Relaxed crystal structures

SmBi2O4Br (P4/mmm), relaxed in HSEsol:
{"group": "P4/mmm", "cell": {"a": 3.875, "c": 9.139}, "sites": [["Sm", "1a", 0, 0, 0], ["Bi", "2h", 0.5, 0.5, 0.2728], ["O", "4i", 0, 0.5, 0.1554], ["Br", "1b", 0, 0, 0.5]]}
